Relaxed structures: RuY on amorphous ZrO2

The learned potential PET-MAD made the oxide and the electrode by melting and quenching. DFT then relaxed the atoms toward forces of 0.1 eV/Å.

A periodic stack of oxide and electrode (O84Ru26Y26Zr42), relaxed in r2SCAN:
178
Lattice="10.5 0 0 0 10.5 0 0 0 25.4476" pbc="T T T"
Zr 3.008 2.738 0.067
Zr 9.975 9.383 0.126
Zr 3.445 9.751 0.223
O 8.153 8.212 0.288
Zr 0.965 5.951 0.362
Zr 9.822 2.443 0.812
Zr 6.557 1.18 0.959
O 4.992 8.441 1.037
O 5.026 2.915 1.073
O 10.494 0.478 1.269
O 3.063 0.916 1.334
O 0.139 7.851 1.286
O 7.751 2.917 1.375
O 0.114 4.307 1.351
Zr 6.384 4.49 1.5
O 4.702 5.894 1.55
O 2.541 3.289 1.993
Zr 7.055 8.253 2.09
O 7.285 10.15 2.115
O 2.565 9.03 2.163
O 7.536 6.026 2.251
O 1.925 6.127 2.264
Zr 1.49 0.497 2.674
Zr 3.748 7.382 2.701
O 5.483 1.103 2.807
O 0.142 2.312 3.059
Zr 4.167 2.676 3.112
Zr 1.173 4.224 3.236
Zr 0.838 7.676 3.428
O 5.742 4.042 3.464
O 5.54 7.879 3.582
O 8.429 8.034 3.725
O 0.4 9.697 3.728
O 10.404 5.842 3.81
O 8.641 0.774 4.07
O 2.75 1.288 4.074
Zr 8.405 5.956 4.053
O 3.046 4.256 4.242
Zr 6.646 0.728 4.437
O 2.612 7.488 4.378
O 8.333 3.952 4.467
Zr 9.518 2.392 4.976
O 4.984 2.212 5.092
Zr 9.267 9.567 5.156
O 0.741 3.519 5.255
O 6.892 5.993 5.436
Zr 6.276 3.874 5.464
O 0.128 7.931 5.518
Zr 6.329 8.165 5.513
Zr 3.669 0.683 5.811
O 5.397 10.094 5.776
O 7.407 2.131 5.967
Zr 2.614 4.032 6.166
O 9.778 0.78 6.392
O 2.454 9.739 6.444
O 8.069 8.538 6.524
O 4.683 4.384 6.691
Zr 1.682 7.811 6.819
O 4.984 7.687 6.933
O 2.759 2.127 6.965
O 1.943 5.706 6.999
Y 1.072 0.682 7.811
Y 8.049 1.54 8.088
Y 5.131 5.977 8.258
Y 4.662 9.345 8.451
Y 8.658 8.062 8.584
Y 0.924 5.319 9.034
Y 3.622 2.384 9.223
Ru 1.08 8.315 9.356
Ru 8.842 3.983 9.511
Ru 0.409 2.59 9.831
Ru 3.237 7.226 10.024
Ru 2.488 10.324 10.029
Ru 6.891 10.053 10.144
Ru 6.337 7.684 10.255
Y 9.837 0.132 10.747
Ru 8.028 5.958 10.796
Ru 10.205 7.161 11.022
Ru 5.05 0.898 11.088
Ru 2.668 4.319 11.204
Y 7.202 2.726 11.371
Y 5.189 5.591 11.864
Y 4.062 8.89 11.979
Y 10.193 4.038 12.105
Ru 1.965 6.512 12.094
Y 2.069 1.387 12.206
Ru 4.277 2.87 12.304
Y 7.866 8.346 12.537
Ru 7.851 5.459 13.495
Ru 8.635 0.731 13.601
Ru 10.488 6.391 13.574
Y 0.535 9.003 13.573
Y 5.748 0.814 14.022
Y 2.481 4.506 14.144
Ru 8.076 3.037 14.247
Ru 5.736 3.863 14.207
Ru 3.033 7.706 14.279
Ru 3.277 1.727 14.89
Y 5.717 6.786 14.944
Y 0.243 1.797 15.024
Ru 9.786 4.571 15.204
Ru 8.703 7.307 15.198
Ru 8.285 9.635 15.355
Ru 2.441 9.971 15.578
Y 1.214 6.921 16.249
Ru 0.192 9.659 16.558
Y 4.519 3.616 16.709
Y 7.821 1.642 16.899
Y 4.611 9.422 17.014
Y 7.829 5.067 17.224
Ru 10.327 3.891 17.396
Y 1.738 1.765 17.739
O 6.369 3.159 17.788
Y 8.622 8.495 18.054
O 1.706 6.967 18.57
O 5.428 0.158 18.716
O 4.411 5.022 18.741
Zr 1.305 9.115 18.755
O 8.838 6.463 18.887
O 3.674 2.318 19.036
O 3.564 8.782 19.125
O 8.156 1.315 19.241
Zr 0.366 5.514 19.311
O 1.878 0.44 19.501
O 0.599 3.196 19.59
Zr 5.438 3.46 19.696
Zr 3.573 6.616 19.682
Zr 9.024 3.074 19.804
O 7.315 8.637 19.842
O 7.326 4.372 19.926
Zr 3.849 0.285 20
O 10.169 8.86 19.989
Zr 6.889 0.046 20.186
O 2.194 5.214 20.535
Zr 2.423 3.112 20.624
Zr 7.741 6.388 20.609
O 5.631 6.702 20.742
O 5.641 1.715 20.901
O 9.672 5.154 20.966
O 4.465 4.114 21.444
O 3.163 7.484 21.615
O 5.113 9.916 21.576
O 3.078 1.384 21.733
O 8.034 0.029 21.93
O 9.1 2.739 21.851
Zr 9.713 9.296 21.906
O 8.422 7.678 22.053
Zr 5.074 7.992 22.244
O 1.324 9.618 22.151
O 1.21 3.233 22.535
O 7.681 5.322 22.66
Zr 2.761 4.8 22.795
Zr 9.983 4.425 22.905
Zr 4.862 1.291 23.016
Zr 5.877 4.426 23.086
O 1.144 6.127 23.092
Zr 1.441 1.035 23.255
O 4.45 5.965 23.307
Zr 1.921 8.04 23.315
O 10.048 0.363 23.409
Zr 8.363 1.56 23.358
O 6.527 2.498 23.435
O 4.12 3.212 23.759
O 10.046 8.268 23.792
O 3.886 8.692 23.838
O 6.266 7.658 23.86
Zr 8.252 7.02 24.016
O 3.209 0.898 24.227
O 9.284 3.117 24.371
O 9.647 5.697 24.631
O 1.52 9.617 24.825
O 5.454 0.407 24.918
O 1.1 2.107 25.038
O 2.294 4.595 24.958
O 6.282 5.223 25.018
Zr 4.726 6.809 25.149
O 8.344 0.81 25.327
O 2.637 7.197 25.292

A periodic stack of oxide and electrode (O84Ru26Y26Zr42), relaxed in r2SCAN:
178
Lattice="10.5 0 0 0 10.5 0 0 0 24.9865" pbc="T T T"
O 5.602 9.948 0.326
Zr 6.957 1.305 0.445
Zr 1.622 3.699 0.434
O 2.556 1.889 0.842
Zr 8.989 3.743 0.941
O 0.018 5.231 1.186
O 0.092 7.864 1.22
Zr 8.972 9.264 1.236
O 5.128 1.789 1.493
O 7.869 5.41 1.54
O 2.789 7.252 1.482
O 0.066 2.683 1.694
O 3.002 4.192 1.794
Zr 1.867 9.146 1.816
O 7.536 2.856 2.021
O 0.171 10.298 2.027
O 8.072 0.418 2.096
O 5.431 5.661 2.143
O 3.296 0.033 2.376
Zr 3.586 2.328 2.705
O 8.345 7.95 2.673
Zr 3.546 5.877 2.836
Zr 10.043 6.509 2.849
Zr 6.922 4.857 3.26
Zr 10.454 1.349 3.358
O 5.93 10.113 3.475
Zr 7.106 1.342 3.744
O 1.461 5.829 3.717
O 8.963 5.162 3.836
O 2.058 8.807 3.781
O 1.607 2.412 3.962
O 6.011 3.16 3.962
O 3.618 4.16 4.237
Zr 4.01 9.611 4.241
Zr 7.183 8.627 4.262
O 8.927 2.215 4.352
O 3.856 7.27 4.38
O 3.953 1.341 4.595
O 10.197 7.626 4.641
O 8.38 10.172 4.633
O 6.753 6.363 4.716
O 0.489 0.216 5.096
Zr 1.742 7.364 5.239
Zr 1.667 4.196 5.282
O 5.531 8.798 5.527
O 6.666 1.536 5.841
Zr 4.984 2.989 5.801
Zr 2.167 1.187 5.928
Zr 8.754 6.095 5.865
O 8.06 8.113 6.043
O 0.328 5.565 6.108
O 3.213 9.827 6.11
Zr 9.732 9.319 6.176
Zr 5.077 6.81 6.263
O 0.393 2.724 6.355
O 2.84 6.023 6.432
Zr 8.912 2.295 6.479
O 2.974 3.151 6.508
O 8.202 4.197 6.525
O 5.384 4.77 6.667
O 1.057 8.36 6.92
Y 5.507 10.475 7.152
O 9.186 0.422 7.324
Ru 3.504 1.89 8.187
Y 3.57 4.727 8.225
Y 0.647 6.411 8.173
Ru 8.102 7.419 8.164
Y 7.131 4.696 8.414
Y 2.662 9.225 8.544
Ru 5.407 7.657 8.673
Ru 5.778 2.157 9.231
Y 8.46 10.354 9.379
Y 0.955 2.352 9.524
Ru 5.618 9.79 9.887
Ru 9.446 6.925 10.09
Ru 3.74 6.559 10.169
Ru 8.149 2.701 10.311
Ru 3.689 0.824 10.383
Ru 1.386 5.116 10.579
Ru 9.504 4.543 10.796
Ru 1.373 7.735 10.891
Y 6.908 6.936 11.103
Ru 1.584 10.268 11.12
Y 4.576 3.828 11.28
Ru 6.398 1.347 11.501
Ru 9.683 8.954 11.56
Y 4.157 8.628 11.944
Ru 7.216 9.632 12.035
Y 9.535 1.17 12.438
Ru 2.738 6.153 12.676
Y 1.216 3.717 13.04
Y 10.037 6.603 13.134
Y 3.574 1.28 13.229
Y 7.63 3.926 13.272
Ru 5.091 5.901 13.305
Y 1.298 9.447 13.743
Ru 6.488 7.886 13.772
Ru 8.821 8.948 13.973
Ru 5.408 2.767 14.539
Y 6.86 0.433 14.583
Ru 1.771 6.483 14.884
Ru 9.181 2.226 15.062
Ru 1.184 1.778 15.206
Ru 5.981 5.731 15.66
Y 4.271 7.993 15.684
Ru 9.616 10.357 15.727
Y 3.526 4.403 15.8
Y 0.053 4.46 16.123
Y 7.984 7.441 16.288
Y 3.832 1.059 16.53
Y 0.885 8.365 16.618
Y 6.931 3.196 16.845
O 4.445 9.502 17.513
Y 0.5 1.244 17.91
O 0.673 4.487 18.221
O 5.592 1.637 18.339
O 7.556 8.612 18.262
O 3.526 4.701 18.352
Zr 6.199 10.113 18.44
Y 5.441 5.973 18.486
Zr 2.067 6.115 18.616
O 8.678 3.091 18.826
Zr 9.533 8.747 18.892
O 5.926 3.963 19.129
Zr 2.942 9.203 19.118
O 1.062 7.982 19.19
Zr 4.009 2.906 19.281
O 2.534 1.023 19.363
O 9.15 6.464 19.497
O 9.976 0.176 19.65
Zr 9.842 4.58 19.695
O 3.736 7.201 19.666
O 7.278 0.489 20.025
Zr 7.138 2.581 20.047
O 4.819 9.826 20.057
O 6.405 6.965 20.274
O 1.258 5.715 20.519
O 5.273 2.17 21.078
O 2.039 9.44 21.089
O 2.728 3.11 21.156
O 8.08 4.577 21.164
O 9.399 8.476 21.208
O 0.066 3.512 21.296
Zr 8.117 6.693 21.296
Zr 8.961 0.12 21.434
Zr 1.917 0.969 21.415
Zr 0.967 7.675 21.502
Zr 4.809 6.979 21.578
Zr 5.381 0.145 21.777
O 8.114 2.01 21.809
O 4.721 5.007 21.786
O 0.144 0.798 22.28
Zr 1.639 4.557 22.276
O 2.795 6.806 22.311
O 7.15 9.764 22.296
O 10.085 6.103 22.381
O 4.789 8.812 22.697
O 3.435 0.848 22.756
Zr 4.642 3.271 22.802
Zr 9.038 3.542 22.764
O 6.74 6.846 22.856
O 0.831 8.046 23.546
O 2.915 3.6 23.723
O 5.58 1.489 23.759
O 0.295 3.656 23.821
Zr 6.596 8.745 23.991
O 5.858 4.164 24.19
O 8.554 5.043 24.175
Zr 2.988 7.456 24.322
O 1.717 5.734 24.362
Zr 10.223 6.554 24.44
O 8.366 2.451 24.48
O 4.999 7.117 24.683
O 8.073 10.187 24.653
Zr 6.585 5.793 24.899
O 8.181 7.644 24.891
O 2.761 9.417 24.923
Zr 3.935 0.602 24.962

A periodic stack of oxide and electrode (O84Ru26Y26Zr42), relaxed in r2SCAN:
178
Lattice="10.5 0 0 0 10.5 0 0 0 25.3258" pbc="T T T"
O 2.785 2.513 0.052
O 5.75 5.83 0.212
O 1.79 8.212 0.176
Zr 7.283 2.251 0.305
Zr 4.401 4.235 0.264
O 9.126 3.558 0.364
O 2.712 5.556 0.684
O 9.725 9.13 0.737
O 0.878 0.91 0.787
O 5.999 0.412 1.02
O 8.513 0.789 1.026
O 3.346 10.487 1.403
O 6.238 3.559 1.516
O 8.141 5.952 1.505
O 0.948 3.43 1.744
O 4.7 8.33 1.777
O 7.42 8.56 1.835
O 0.186 6.05 1.938
Zr 6.191 6.957 1.904
Zr 2.554 1.907 2.022
Zr 2.573 8.382 2.069
Zr 10.048 0.262 2.289
O 3.751 3.771 2.262
Zr 9.274 4.301 2.313
Zr 9.466 7.727 2.395
O 0.762 8.962 2.67
Zr 1.921 5.01 2.751
Zr 5.144 10.193 2.792
O 9.505 2.186 3.13
O 4.115 1.444 3.344
O 1.276 1.026 3.443
Zr 5.624 3.042 3.424
O 2.552 6.807 3.426
O 6.597 1.221 3.621
O 7.789 4.204 3.724
O 5.718 6.467 3.748
O 3.421 9.336 3.911
O 9.095 9.733 3.895
O 10.464 4.626 4.016
O 2.161 3.462 4.35
O 8.428 6.925 4.29
O 6.115 9.168 4.335
Zr 0.279 2.58 4.631
Zr 7.458 10.491 4.994
Zr 2.423 0.246 5.071
O 5.107 3.804 5.106
Zr 8.826 5.098 5.315
Zr 6.512 7.265 5.42
Zr 9.826 8.259 5.37
Zr 3.068 7.619 5.485
O 1.277 8.892 5.528
O 0.754 1.161 6.033
O 3.484 1.556 6.083
O 9.206 3.168 6.055
O 2.792 5.666 6.106
Zr 3.355 3.682 6.208
O 7.806 8.742 6.248
O 10.137 6.396 6.346
O 4.855 7.536 6.498
O 6.638 0.947 6.614
O 7.315 5.513 6.641
Zr 6.979 3.032 7.149
O 1.665 3.551 7.585
O 4.822 3.246 7.701
Y 4.585 0.919 7.822
Y 1.285 5.804 7.808
Y 1.236 9.483 7.817
Y 10.21 2.164 7.899
Y 7.951 10.005 8.255
Y 4.234 7.921 8.695
Y 8.166 5.82 8.975
Ru 7.74 2.585 9.336
Y 5.051 4.12 9.828
Ru 0.202 0.063 9.996
Y 1.834 3.078 9.959
Ru 2.737 10.469 10.101
Ru 1.285 8.096 10.331
Ru 9.225 8.348 10.273
Ru 6.755 8.538 10.353
Ru 2.667 5.646 10.504
Ru 0.05 5.895 10.538
Ru 9.648 3.363 11
Y 5.098 0.455 11.145
Ru 6.521 6.254 11.086
Y 8.479 0.562 11.626
Ru 7.035 3.381 11.7
Y 3.992 7.475 11.941
Ru 8.638 5.404 12.105
Ru 3.704 2.901 12.219
Ru 2.249 9.384 12.395
Y 1.07 1.349 12.818
Y 10.335 8.013 12.872
Y 1.454 4.875 13.009
Y 7.049 8.33 13.314
Ru 5.815 1.949 13.417
Y 5.357 4.84 13.551
Y 8.682 2.967 14.072
Ru 9.352 0.017 14.422
Ru 2.59 7.466 14.4
Y 3.807 10.455 14.402
Ru 9.151 5.844 14.513
Ru 3.09 2.774 14.652
Ru 7.051 0.397 14.772
Ru 0.864 9.44 14.998
Ru 4.812 7.476 15.176
Ru 0.599 3.788 15.37
Ru 6.924 6.316 15.376
Ru 0.356 6.544 15.99
Y 2.928 4.988 16.34
Ru 5.723 9.436 16.329
Y 5.421 2.158 16.401
Y 8.762 8.461 16.469
Y 1.189 1.341 16.645
Y 2.519 8.427 17.024
Y 8.6 4.66 17.163
O 1.721 6.376 17.803
Y 5.853 6.612 18.039
O 4.169 4.93 18.358
O 2.381 10.247 18.383
O 4.969 1.862 18.641
O 9.601 8.76 18.637
Zr 4.623 10.162 18.642
O 6.858 4.455 18.78
O 4.046 7.886 18.783
O 0.418 1.563 18.944
Zr 10.388 6.752 18.858
O 9.621 4.741 19.285
Zr 2.904 6.381 19.541
Zr 0.57 10.022 19.541
Zr 5.104 3.621 19.654
O 1.389 7.962 19.928
Zr 7.88 8.616 19.955
O 6.124 9.659 19.966
Zr 0.259 3.16 20.16
O 6.444 6.74 20.346
O 1.556 4.884 20.421
Zr 7.918 5.297 20.465
O 9.163 10.225 20.664
O 9.196 7.031 20.848
O 4.158 5.317 20.893
O 3.729 9.988 21.003
O 9.245 2.765 21.337
O 6.385 4.078 21.305
O 4.047 2.767 21.375
O 1.232 10.261 21.41
O 6.828 1.238 21.603
O 1.546 2.61 21.663
Zr 2.457 8.298 21.787
Zr 2.739 0.979 22.038
O 7.404 8.748 22.005
Zr 5.636 9.798 22.009
Zr 2.658 4.368 22.149
Zr 5.448 6.179 22.217
Zr 8.774 0.952 22.255
O 4.571 7.957 22.296
O 7.502 6.008 22.669
Zr 5.87 2.654 22.78
O 4.634 0.926 22.926
O 2.491 6.399 22.892
Zr 9.019 7.707 22.915
O 0.646 8.157 23.166
O 4.478 4.534 23.41
O 9.148 9.705 23.629
O 10.46 1.38 23.707
O 1.38 4.272 23.863
O 2.503 10.476 23.859
O 7.437 1.112 23.972
O 7.167 3.739 24.05
O 9.817 6.086 24.145
O 5.72 9.528 24.211
Zr 1.349 6.407 24.531
O 7.785 7.645 24.606
Zr 0.556 9.872 24.552
Zr 7.911 5.495 24.769
Zr 4.407 0.396 24.929
O 5.218 2.357 24.852
Zr 0.634 2.774 25.002
Zr 7.622 9.616 25.283

A periodic stack of oxide and electrode (O84Ru26Y26Zr42), relaxed in r2SCAN:
178
Lattice="10.5 0 0 0 10.5 0 0 0 24.9539" pbc="T T T"
O 5.826 4.018 0.09
Zr 7.472 5.306 0.122
Zr 6.991 8.66 0.087
Zr 3.244 9.47 0.107
O 8.395 3.161 0.34
Zr 6.666 2.033 0.416
Zr 4.052 5.888 0.476
O 7.676 0.09 0.574
O 8.28 7.26 1.065
O 10.181 1.485 1.208
O 2.294 0.259 1.264
O 3.542 7.79 1.261
O 0.359 3.948 1.358
O 10.138 9.346 1.595
O 5.078 1.586 1.681
O 3.224 4.283 1.753
O 0.317 6.8 1.95
O 5.958 8.943 1.904
O 7.881 4.736 2.168
O 5.295 6.086 2.17
Zr 9.18 3.049 2.427
Zr 0.883 0.351 2.637
O 7.497 1.902 2.591
Zr 1.435 5.184 2.567
Zr 6.437 0.128 2.912
Zr 3.853 2.65 2.883
Zr 9.473 7.993 3.045
Zr 4.437 7.882 3.164
Zr 6.572 5.381 3.548
O 2.2 1.69 3.615
O 2.789 6.631 3.7
O 10.284 4.303 3.78
O 10.056 1.626 3.87
O 5.116 3.895 3.98
O 7.943 6.903 4.023
O 8.111 9.562 3.953
O 0.315 9.473 4.153
O 5.164 1.298 4.315
O 2.362 4.183 4.254
O 5.551 9.246 4.379
O 0.021 6.937 4.554
O 5.379 6.647 4.855
Zr 0.941 2.837 5.064
O 7.594 4.293 5.093
Zr 1.808 8.12 5.061
Zr 9.369 0.187 5.417
Zr 3.7 5.291 5.366
Zr 9.339 5.517 5.442
Zr 6.201 2.676 5.522
Zr 7.014 8.249 5.518
Zr 4.413 10.313 5.775
O 7.767 1.449 5.915
O 2.602 9.666 6.234
O 0.017 4.173 6.327
O 2.64 6.653 6.34
O 0.234 1.378 6.455
O 5.101 4.159 6.602
O 7.946 6.689 6.641
O 8.216 9.471 6.682
O 5.206 1.436 6.967
O 5.568 9.114 6.984
Y 6.71 5.18 7.858
Y 1.394 10.474 7.905
Y 7.107 0.586 8.103
Y 3.913 2.935 8.244
Y 10.446 3.103 8.293
Y 9.035 7.992 8.254
Y 2.09 6.783 8.501
Y 4.987 8.589 9.21
Ru 8.22 3.619 9.791
Ru 4.323 5.701 9.91
Ru 2.004 1.736 10.116
Ru 0.135 5.57 10.072
Ru 6.668 6.429 10.191
Ru 10.309 0.028 10.264
Ru 2.399 9.427 10.288
Ru 2.269 4.395 10.354
Ru 0.119 8.048 10.421
Ru 7.603 8.804 10.431
Ru 8.237 1.252 10.545
Ru 4.114 0.698 10.891
Y 5.839 3.58 11.242
Y 10.37 2.816 11.642
Ru 6.405 10.355 11.751
Y 8.728 5.828 11.998
Ru 3.242 3.087 12.204
Y 1.939 6.955 12.205
Y 5.615 7.078 12.62
Y 1.9 0.408 12.793
Y 9.297 9.372 12.798
Ru 4.949 1.218 13.227
Y 7.716 1.949 13.554
Ru 4.571 4.132 14.077
Y 1.399 3.896 14.273
Ru 6.859 4.816 14.268
Ru 6.731 9.405 14.319
Ru 9.237 4.427 14.466
Ru 3.337 6.229 14.524
Ru 10.365 1.162 14.581
Ru 7.958 7.344 14.558
Ru 10.404 6.808 14.681
Y 4.054 9.307 14.666
Ru 1.288 8.851 14.788
Ru 3.328 1.968 14.978
Y 5.653 6.537 16.219
Y 9.299 9.236 16.331
Y 5.522 1.36 16.633
Y 1.687 0.708 16.719
Y 9.293 2.45 16.691
Y 3.489 4.087 16.815
Y 2.159 7.32 16.939
Y 9.135 5.798 17.023
Ru 6.469 9.055 17.046
O 4.106 5.986 17.797
O 7.478 1.951 17.994
O 7.11 5.6 18.15
O 0.244 2.009 18.345
O 5.113 3.352 18.287
O 0.028 9.43 18.446
O 0.227 6.021 18.713
O 2.551 0.741 18.777
O 2.427 4.097 18.908
O 5.137 0.819 18.975
Zr 7.128 3.75 18.98
O 2.949 7.892 19.003
Zr 7.114 0.177 19.104
Zr 6.969 7.474 19.103
Zr 0.371 3.894 19.46
Zr 3.8 9.683 19.532
Zr 3.759 2.429 19.585
Zr 10.026 7.732 19.615
Zr 3.614 5.921 19.728
Zr 0.533 0.457 19.803
O 8.058 8.959 19.966
O 9.046 0.915 20.303
O 8.798 3.853 20.404
O 5.421 6.509 20.547
O 2.038 9.811 20.712
O 1.307 2.179 20.815
O 6.404 3.059 20.883
O 8.701 6.782 20.938
O 3.872 1.156 21.137
O 3.881 4.052 21.069
O 6.788 0.279 21.317
O 0.619 4.89 21.328
O 2.788 6.835 21.418
O 4.581 9.079 21.392
O 10.35 9.093 21.379
Zr 8.131 2.071 21.717
Zr 8.38 9.352 21.962
Zr 9.2 5.226 22.091
Zr 1.825 8.624 22.311
Zr 5.041 7.336 22.472
Zr 5.119 0.344 22.583
Zr 2.293 1.796 22.586
Zr 5.391 3.755 22.641
O 9.392 3.212 22.812
O 7.158 4.979 22.913
Zr 2.049 5.461 22.85
O 0.587 6.92 22.902
O 6.675 8.551 22.88
O 8.83 0.505 23.018
O 2.908 10.365 23.168
O 6.602 1.975 23.294
O 4.163 2.238 23.348
O 4.171 5.37 23.329
O 1.69 3.568 23.517
O 3.432 7.87 23.596
O 0.7 1.238 23.796
O 8.981 8.611 23.997
O 9.421 5.495 24.237
O 1.064 8.989 24.351
Zr 10.456 3.017 24.525
O 5.161 10.013 24.483
O 5.908 6.827 24.614
Zr 9.883 10.407 24.72
O 1.961 5.949 24.937
Zr 10.442 7.242 24.907

A periodic stack of oxide and electrode (O84Ru26Y26Zr42), relaxed in r2SCAN:
178
Lattice="10.5 0 0 0 10.5 0 0 0 24.6734" pbc="T T T"
Zr 9.63 0.085 0.245
Zr 2.106 2.652 0.41
Zr 7.576 2.935 0.392
O 0.753 9.367 0.608
Zr 9.681 5.713 0.742
O 3.307 4.158 0.95
O 0.933 6.648 1.145
O 3.249 9.179 1.056
O 0.612 1.393 1.248
O 3.62 6.692 1.155
O 5.822 9.809 1.173
O 3.297 1.307 1.397
O 6.025 4.558 1.413
O 6.068 1.876 1.516
O 6.208 7.345 1.548
O 0.785 4.055 1.566
O 8.707 4.155 1.749
O 8.551 9.359 1.692
O 8.595 1.457 1.752
Zr 1.907 10.424 2.1
Zr 2.28 5.44 2.282
O 8.958 6.73 2.367
Zr 4.495 8.24 2.481
Zr 7.148 0.117 2.567
Zr 10.057 2.609 2.71
Zr 7.06 6.062 2.913
Zr 5.513 3.205 3.032
O 3.874 4.543 3.529
O 0.627 9.443 3.46
O 2.857 7.15 3.559
Zr 9.358 8.351 3.635
O 3.193 9.802 3.568
O 1.29 1.833 3.699
O 5.751 9.43 3.744
O 4.06 2.056 3.779
O 5.341 6.857 3.854
O 6.461 1.5 4.045
O 1.444 4.816 4.123
O 6.631 4.465 4.171
O 8.29 9.979 4.267
O 9.38 2.062 4.481
O 7.786 7.21 4.565
Zr 2.637 3.131 4.728
Zr 4.608 0.389 4.852
O 0.148 7.362 4.941
Zr 1.961 8.576 4.943
Zr 3.965 5.955 5.136
Zr 6.244 8.256 5.561
Zr 7.682 1.064 5.711
Zr 0.575 1.232 5.77
O 3.939 9.078 5.836
O 2.821 1.386 5.912
Zr 0.615 5.539 5.965
O 0.953 3.321 6.224
O 3.608 4.236 6.195
O 2.406 6.814 6.181
O 9.167 5.299 6.322
O 1.098 9.842 6.257
Zr 7.183 4.945 6.433
O 5.522 6.41 6.444
O 7.355 2.961 6.519
O 5.423 1.019 6.652
O 9.387 1.185 6.906
Ru 6.444 9.792 7.481
Y 3.458 0.075 7.701
Y 9.605 3.32 7.856
Y 9.067 7.079 8.144
Y 2.552 3.492 8.192
Y 6.021 2.417 8.35
Y 2.344 7.24 8.441
Ru 0.807 9.561 8.446
Y 8.725 0.018 8.709
Y 5.705 6.753 8.884
Ru 0.651 5.385 9.118
Ru 7.405 4.849 9.172
Ru 1.261 1.367 9.326
Ru 5.407 9.704 9.811
Ru 4.228 1.445 10.212
Ru 8.257 2.848 10.278
Ru 10.457 8.178 10.278
Ru 0.38 3.394 10.72
Y 2.37 9.679 10.843
Ru 6.867 1.035 11.018
Ru 4.444 7.851 11.089
Y 9.227 5.588 11.482
Y 7.601 8.771 11.523
Ru 2.435 2.329 11.599
Y 2.332 5.558 11.57
Y 10.021 0.811 11.691
Y 5.662 3.547 11.725
Ru 10.465 8.389 12.63
Y 4.714 0.072 12.871
Ru 8.513 3.012 12.913
Ru 1.677 0.386 13.306
Y 5.613 6.695 13.463
Ru 7.412 0.874 13.566
Ru 3.618 2.979 13.639
Y 0.78 3.314 13.899
Ru 8.522 7.492 13.977
Y 2.449 8.039 13.964
Ru 0.31 6.252 14.102
Ru 8.751 4.971 14.368
Ru 7.032 9.184 14.538
Ru 3.314 5.348 14.568
Ru 5.753 2.304 14.657
Y 9.843 10.051 14.79
Ru 6.422 4.658 15.12
Ru 4.577 9.022 15.213
Y 2.826 0.79 15.669
Y 8.261 2.869 16.279
Y 4.203 3.664 16.62
Y 1.423 5.901 16.628
Y 8.305 6.622 16.643
Y 6.066 0.185 16.749
Y 4.852 6.931 16.853
O 1.783 0.318 17.679
O 7.845 1.144 17.674
O 10.105 6.319 18.102
O 2.861 7.199 18.103
O 6.731 6.684 18.434
Zr 2.954 9.318 18.393
Zr 1.813 2.166 18.526
O 8.297 3.95 18.508
O 1.686 4.408 18.5
O 4.59 4.861 18.525
O 5.217 9.302 18.622
O 10.27 2.459 18.792
Zr 6.528 4.72 19.158
Zr 10.194 4.496 19.296
Zr 8.289 1.697 19.507
O 1.146 8.993 19.545
Zr 3.149 5.792 19.664
O 8.516 8.621 19.66
O 3.348 2.164 19.801
O 6.317 2.649 19.809
Zr 10.204 7.606 19.761
Zr 6.48 8.303 19.829
Zr 5.004 0.643 19.972
O 7.03 0.043 20.394
O 1.279 6.322 20.506
O 4.557 7.091 20.466
O 3.341 9.895 20.506
O 9.142 5.911 20.641
O 9.628 0.603 20.694
O 0.269 3.798 21.081
O 2.963 4.522 21.225
O 6.614 5.033 21.151
O 1.51 1.371 21.4
Zr 1.345 9.865 21.437
O 8.335 2.673 21.485
O 10.213 8.427 21.705
Zr 8.594 9.658 21.728
O 4.919 1.647 21.762
Zr 3.12 2.586 21.862
O 7.216 7.923 21.916
Zr 6.371 3.095 22.046
Zr 4.419 8.383 22.082
Zr 10.182 2.146 22.237
Zr 1.255 5.251 22.285
Zr 8.087 5.991 22.404
O 2.432 8.806 22.798
O 10.419 0.143 22.996
O 4.65 3.91 23.123
O 1.437 3.319 23.242
O 10.01 5.471 23.354
O 5.285 9.67 23.395
O 2.577 6.16 23.504
O 7.357 4.383 23.576
O 5.344 7.025 23.574
O 3.191 1.498 23.672
O 6.475 1.828 23.74
O 8.081 9.799 23.74
O 9.256 2.18 24.087
O 8.221 6.899 24.346
Zr 4.724 5.314 24.525
Zr 6.74 8.374 24.474
Zr 4.892 0.794 24.58
Zr 2.16 7.867 24.65
